Relaxed structures from a DFT study of the aqueous cleavage of the Al-O bond of Al(OH)2(H2O)-OSi(OH)3 (a cluster model of a silicate of Al) by HO2⁻ (keeping its O-O bond); 3 further explicit waters

They can include metastable forms and fragments. Learned potentials proposed many of the starting structures.

The reactants' complex (1 Al, 14 H, 12 O and 1 Si atoms, charge -1, singlet), relaxed in B3LYP-D4 in a continuum of water:
28
pbc="F F F"
O -2.196 -0.169 0.409
Si -1.639 -1.532 -0.33
O -2.021 -1.438 -1.921
O -2.511 -2.775 0.314
O -0.062 -1.716 -0.099
Al 1.468 -0.877 0.058
O 1.575 -0.11 1.661
O 2.85 -1.944 -0.092
O 1.407 0.404 -1.18
O 0.069 2.877 1.792
O 1.479 2.571 1.727
O -0.061 -0.23 -3.351
O -0.906 0.375 2.72
O -0.707 2.066 -0.627
H -1.803 0.02 1.306
H -1.349 -0.989 -2.499
H -2.316 -3.67 -0.001
H 2.223 -0.461 2.287
H 2.92 -2.48 -0.893
H 2.217 0.909 -1.339
H -0.782 1.34 2.61
H 1.508 1.568 1.728
H 0.536 0.042 -2.602
H -0.366 0.6 -3.746
H -0.247 2.664 0.862
H -0.022 0.038 2.432
H 0.091 1.534 -0.876
H -1.355 1.383 -0.352

The products' complex (1 Al, 14 H, 12 O and 1 Si atoms, charge -1, singlet), relaxed in B3LYP-D4 in a continuum of water:
28
pbc="F F F"
O 1.329 -0.261 3.159
Si 0.353 0.859 2.498
O 1.072 1.786 1.364
O -0.051 1.793 3.789
O -0.95 0.102 1.834
Al 0.658 -0.244 -1.878
O 2.234 -0.214 -2.637
O -0.71 -0.623 -2.923
O 0.361 1.35 -1.156
O 0.804 -1.451 -0.546
O -0.475 -1.877 -0.004
O 2.544 -1.875 1.411
O -2.165 1.445 -0.1
O -3.179 -0.455 -1.845
H 1.816 -0.873 2.54
H 0.847 1.622 0.403
H -0.562 2.598 3.623
H 2.511 -0.989 -3.143
H -0.64 -1.413 -3.477
H -1.293 1.523 -0.56
H 0.555 2.124 -1.705
H -0.638 -1.213 0.713
H 3.41 -1.533 1.143
H 1.948 -1.728 0.623
H -1.5 0.624 1.175
H -2.647 0.784 -0.651
H -2.279 -0.569 -2.259
H -3.351 -1.294 -1.391

An intermediate (1 Al, 14 H, 12 O and 1 Si atoms, charge -1, singlet), relaxed in B3LYP-D4 in a continuum of water:
28
pbc="F F F"
O -0.38 -3.387 -1.675
Si -0.195 -1.803 -1.27
O 1.321 -1.609 -0.635
O -0.349 -0.921 -2.642
O -1.311 -1.461 -0.173
Al -1.57 -0.811 1.43
O -2.495 -1.882 2.46
O -2.382 0.743 1.288
O -0.787 2.582 0.07
O 0.063 -0.427 2.128
O 0.895 -1.625 2.089
O 1.502 1.676 1.411
O 0.101 1.723 -2.309
O 2.415 0.798 -1.027
H 0.227 -3.758 -2.332
H 1.779 -0.736 -0.809
H -0.232 0.061 -2.573
H -2.17 -2.783 2.584
H -2.796 1.114 2.078
H -1.42 1.941 0.487
H -0.308 2.084 -1.471
H 1.184 -1.649 1.141
H 1.968 2.055 2.17
H 0.046 2.436 0.57
H 1.001 0.879 1.751
H -0.063 2.379 -3.002
H 2.222 1.172 -0.135
H 1.735 1.21 -1.604

An intermediate (1 Al, 14 H, 12 O and 1 Si atoms, charge -1, singlet), relaxed in B3LYP-D4 in a continuum of water:
28
pbc="F F F"
O 3.136 -0.875 -1.761
Si 2.28 -0.436 -0.436
O 2.487 -1.428 0.832
O 2.777 1.089 -0.171
O 0.646 -0.5 -0.747
Al -1.029 -1.078 0.356
O -1.76 -1.393 -1.246
O 0.078 -2.266 1.116
O -2.527 -1.359 1.377
O -0.94 0.716 0.863
O -1.998 1.114 1.786
O 1.158 2.161 1.663
O -1.206 2.523 -1.138
O -0.61 0.423 -2.845
H 3.076 -1.793 -2.064
H 1.612 -1.872 1.087
H 2.264 1.571 0.535
H -2.693 -1.639 -1.204
H -0.255 -2.73 1.895
H -2.439 -1.938 2.145
H -0.472 3.148 -1.039
H -2.47 0.235 1.872
H -0.858 1.271 -2.407
H 0.363 1.606 1.428
H 1.397 1.9 2.565
H -1.094 1.879 -0.389
H 0.322 -0.094 -1.613
H -1.246 -0.235 -2.459
